Relaxed point defects in SiCd2Te4 (I-4)

Each is one defect in a periodic cell, named by the atoms that it adds and removes. Nearby atoms may have rearranged, and its site needn't be the most stable one. Unless it was free, the lattice is the bulk crystal's, which may come from another functional.

One Te vacancy (Cd16Si8Te31, charge +2), relaxed in r2SCAN+rVV10:
55
Lattice="-12.2241 0 0 0 -12.2241 0 -6.1121 -6.1121 12.0943" pbc="T T T"
Si -12.213 -6.121 0.022
Si -6.031 -6.052 0.048
Si -6.122 -0.028 0.036
Cd -9.086 -3.179 0.114
Te -1.639 -7.334 1.498
Te -4.534 -11.075 1.613
Te -7.588 -7.254 1.645
Te -10.633 -4.999 1.645
Te -1.531 -1.209 1.597
Te -7.802 -1.114 1.589
Te -4.528 -4.834 1.675
Cd -6.163 -2.943 3.028
Cd -6.082 -9.202 3.054
Cd -12.192 -3.125 3.054
Cd -12.515 -8.752 3.471
Te -10.384 -13.711 4.457
Te -4.235 -13.687 4.477
Te -14.091 -10.766 4.49
Te -7.997 -10.735 4.452
Te -10.275 -7.557 4.486
Te -4.236 -7.62 4.484
Te -14.104 -4.623 4.479
Te -7.957 -4.586 4.466
Si -9.158 -15.259 6.045
Cd -6.128 -12.215 6.029
Cd -6.114 -6.119 6.025
Si -15.283 -15.269 6.063
Cd -12.201 -12.243 6.079
Si -15.298 -9.191 6.089
Si -9.147 -9.197 6.082
Cd -12.215 -6.08 6.056
Te -7.583 -14.086 7.643
Te -13.671 -8.01 7.639
Te -7.568 -7.987 7.648
Te -10.766 -4.189 7.631
Te -4.668 -4.228 7.618
Te -13.699 -14.101 7.66
Te -10.745 -10.36 7.65
Te -4.66 -10.363 7.662
Cd -9.274 -6.164 8.927
Cd -15.271 -6.084 8.903
Cd -15.294 -12.227 9.035
Cd -9.162 -12.226 9.046
Te -13.382 -16.861 10.444
Te -7.322 -16.839 10.435
Te -17.152 -13.829 10.527
Te -11.024 -13.76 10.535
Te -13.413 -10.686 10.514
Te -7.289 -10.672 10.511
Te -16.987 -7.752 10.505
Te -11.026 -7.689 10.539
Cd -14.834 -14.855 11.7
Si -6.455 -6.515 11.715
Cd -9.226 -15.372 12.058
Cd -9.187 -9.236 12.062

One Te vacancy (Cd16Si8Te31), relaxed in r2SCAN+rVV10:
55
Lattice="-12.2241 0 0 0 -12.2241 0 -6.1121 -6.1121 12.0943" pbc="T T T"
Si -12.206 -6.105 0.024
Si -6.079 -6.003 0.036
Cd -9.212 -2.973 0.041
Cd -2.988 -3.001 0.005
Si -6.08 -12.225 0.074
Si -12.25 -11.808 0.434
Te -4.505 -10.998 1.615
Te -1.429 -7.436 1.62
Te -7.628 -7.239 1.638
Te -10.632 -4.917 1.601
Te -4.476 -4.865 1.613
Te -7.702 -1.138 1.647
Te -1.602 -1.181 1.686
Cd -12.115 -9.794 2.388
Cd -12.259 -3.09 3.018
Cd -6.114 -9.196 3.051
Cd -6.141 -3.063 3.06
Te -10.532 -7.933 4.234
Te -14.059 -10.746 4.42
Te -4.244 -7.614 4.446
Te -10.388 -13.759 4.457
Te -4.296 -13.741 4.53
Te -7.972 -10.781 4.455
Te -7.997 -4.67 4.475
Te -14.118 -4.641 4.478
Cd -12.2 -6.271 5.87
Cd -12.246 -12.256 6.02
Si -15.234 -9.169 6.02
Si -9.223 -9.211 5.98
Cd -6.109 -6.157 6.042
Si -9.184 -3.091 6.047
Cd -6.132 -12.226 6.095
Si -3.077 -3.092 6.09
Te -10.781 -4.368 7.531
Te -10.773 -10.386 7.607
Te -4.62 -10.304 7.626
Te -13.704 -7.967 7.643
Te -7.661 -7.996 7.591
Te -13.702 -14.117 7.663
Te -7.622 -14.127 7.661
Te -4.661 -4.289 7.659
Cd -15.266 -12.177 9.009
Cd -9.15 -12.185 9.038
Cd -15.341 -6.159 9.109
Cd -9.173 -6.112 9.085
Te -13.365 -16.845 10.479
Te -17.139 -13.772 10.485
Te -11.062 -13.69 10.512
Te -13.475 -10.604 10.549
Te -7.274 -10.644 10.512
Te -7.392 -16.754 10.606
Te -11.028 -7.672 10.554
Te -17.186 -7.357 10.873
Cd -14.886 -14.873 11.716
Cd -9.229 -15.191 12.07

One Te vacancy (Cd16Si8Te31, charge -2), relaxed in r2SCAN+rVV10:
55
Lattice="-12.2241 0 0 0 -12.2241 0 -6.1121 -6.1121 12.0943" pbc="T T T"
Si -0.031 -6.15 -0.001
Si -6.274 -12.112 0.077
Si -6.076 -6.095 0.053
Cd -10.217 -10.31 0.726
Te -7.692 -7.266 1.507
Te -4.472 -4.79 1.54
Te -1.377 -1.054 1.472
Te -4.57 -11.02 1.607
Te -1.528 -7.347 1.64
Te -10.649 -4.911 1.552
Te -7.818 -1.202 1.606
Cd -11.716 -9.211 2.693
Cd -6.135 -9.062 2.942
Cd -12.221 -3.017 2.922
Cd -6.113 -3.005 2.993
Te -13.86 -10.532 4.342
Te -4.19 -13.665 4.395
Te -7.976 -10.671 4.419
Te -14.059 -4.573 4.43
Te -10.387 -13.712 4.475
Te -4.249 -7.59 4.482
Te -10.305 -7.515 4.534
Te -7.933 -4.584 4.479
Cd -6.113 -12.21 5.944
Si -15.255 -15.242 6.023
Cd -12.255 -12.17 6.006
Si -15.186 -9.156 6.007
Cd -12.226 -6.081 6.015
Si -9.144 -15.244 6.061
Si -9.154 -9.145 6.057
Cd -6.1 -6.118 6.077
Te -4.527 -10.458 7.539
Te -13.686 -14.056 7.618
Te -7.534 -14.059 7.62
Te -10.715 -10.373 7.638
Te -13.653 -7.935 7.643
Te -10.743 -4.221 7.629
Te -4.581 -4.235 7.614
Te -7.571 -8 7.675
Cd -9.215 -6.132 9.04
Cd -9.169 -12.266 9.075
Cd -15.233 -6.098 9.113
Cd -15.32 -12.324 9.176
Te -17.137 -7.833 10.267
Te -7.322 -16.86 10.435
Te -13.387 -10.7 10.48
Te -7.342 -10.671 10.51
Te -11.005 -13.817 10.564
Te -11.165 -7.538 10.561
Te -17.123 -13.876 10.653
Te -13.957 -16.612 10.991
Si -17.999 -6.093 11.935
Cd -15.304 -9.189 11.971
Cd -9.065 -15.318 12.085
Cd -9.111 -8.997 12.071

One Te vacancy (Cd16Si8Te31, charge -1, atomic moments summing to 0.5 μB), relaxed in r2SCAN+rVV10:
55
Lattice="-12.2241 0 0 0 -12.2241 0 -6.1121 -6.1121 12.0943" pbc="T T T"
Si -6.088 -6.11 0.047
Si -0.026 -6.135 0
Si -6.262 -12.12 0.085
Cd -10.236 -10.183 0.558
Te -7.694 -7.283 1.527
Te -4.471 -4.827 1.544
Te -1.406 -1.058 1.515
Te -4.563 -11.015 1.609
Te -1.531 -7.379 1.611
Te -10.653 -4.913 1.562
Te -7.797 -1.202 1.626
Cd -11.848 -9.231 2.738
Cd -6.118 -9.067 2.962
Cd -12.206 -3.018 2.95
Cd -6.103 -3.027 3.002
Te -4.207 -13.678 4.419
Te -7.952 -10.697 4.421
Te -13.894 -10.598 4.36
Te -14.064 -4.573 4.42
Te -10.368 -13.707 4.474
Te -10.287 -7.577 4.461
Te -4.222 -7.585 4.475
Te -7.941 -4.6 4.474
Si -15.253 -15.25 6.03
Cd -12.236 -12.202 6.029
Cd -6.091 -12.196 5.989
Si -9.14 -9.174 6.046
Si -15.167 -9.137 6.014
Cd -12.2 -6.094 5.957
Si -9.137 -15.252 6.057
Cd -6.091 -6.122 6.058
Te -13.681 -14.079 7.632
Te -7.539 -14.059 7.627
Te -10.715 -10.369 7.631
Te -4.505 -10.404 7.576
Te -13.62 -7.921 7.633
Te -10.744 -4.245 7.607
Te -4.591 -4.241 7.611
Te -7.568 -8.001 7.655
Cd -9.224 -6.154 9.018
Cd -9.162 -12.252 9.074
Cd -15.208 -6.076 9.077
Cd -15.295 -12.317 9.164
Te -7.345 -16.839 10.422
Te -17.115 -7.734 10.377
Te -11.021 -13.809 10.535
Te -13.391 -10.692 10.493
Te -7.329 -10.651 10.513
Te -17.12 -13.862 10.65
Te -11.155 -7.544 10.565
Te -13.91 -16.606 10.962
Si -18.119 -18.254 11.989
Cd -15.279 -9.19 12.015
Cd -9.124 -15.32 12.06
Cd -9.132 -9.02 12.072

One Te vacancy (Cd16Si8Te31, charge +1, atomic moments summing to 0.5 μB), relaxed in r2SCAN+rVV10:
55
Lattice="-12.2241 0 0 0 -12.2241 0 -6.1121 -6.1121 12.0943" pbc="T T T"
Si -12.204 -6.105 0.02
Si -6.051 -6.07 0.042
Cd -3.04 -3.073 0.001
Si -6.12 -0.028 0.031
Te -1.632 -7.316 1.501
Te -4.519 -11.074 1.594
Te -7.613 -7.285 1.633
Te -10.619 -4.962 1.619
Te -1.531 -1.21 1.574
Te -7.805 -1.12 1.572
Te -4.539 -4.845 1.651
Cd -6.08 -9.224 3.034
Cd -12.238 -3.099 3.003
Cd -6.173 -2.953 3.004
Cd -12.502 -8.771 3.438
Te -10.393 -13.735 4.446
Te -8.006 -10.738 4.444
Te -4.249 -13.704 4.471
Te -14.091 -10.768 4.474
Te -10.283 -7.558 4.479
Te -4.253 -7.625 4.476
Te -14.106 -4.628 4.475
Te -7.952 -4.592 4.47
Si -9.17 -15.271 6.044
Cd -6.141 -12.23 6.02
Cd -6.115 -6.119 6.045
Si -3.065 -15.283 6.063
Cd -12.201 -12.252 6.06
Si -9.151 -9.195 6.077
Si -3.072 -9.191 6.076
Cd -12.227 -6.086 6.054
Te -13.702 -14.099 7.649
Te -7.587 -14.098 7.633
Te -10.748 -10.371 7.642
Te -4.66 -10.373 7.641
Te -13.68 -8.008 7.627
Te -4.646 -4.255 7.638
Te -10.753 -4.228 7.633
Te -7.582 -7.989 7.652
Cd -15.299 -12.229 9.036
Cd -9.17 -12.246 9.045
Cd -15.323 -6.166 9.001
Cd -9.227 -6.148 9.023
Te -13.397 -16.872 10.434
Te -7.309 -16.858 10.463
Te -17.167 -13.821 10.514
Te -11.026 -13.777 10.543
Te -13.422 -10.698 10.514
Te -7.314 -10.684 10.507
Te -17.118 -7.764 10.472
Te -11.045 -7.704 10.536
Cd -14.88 -14.897 11.702
Cd -9.162 -15.384 12.019
Si -18.298 -6.186 12.046
Cd -15.265 -9.209 12.091
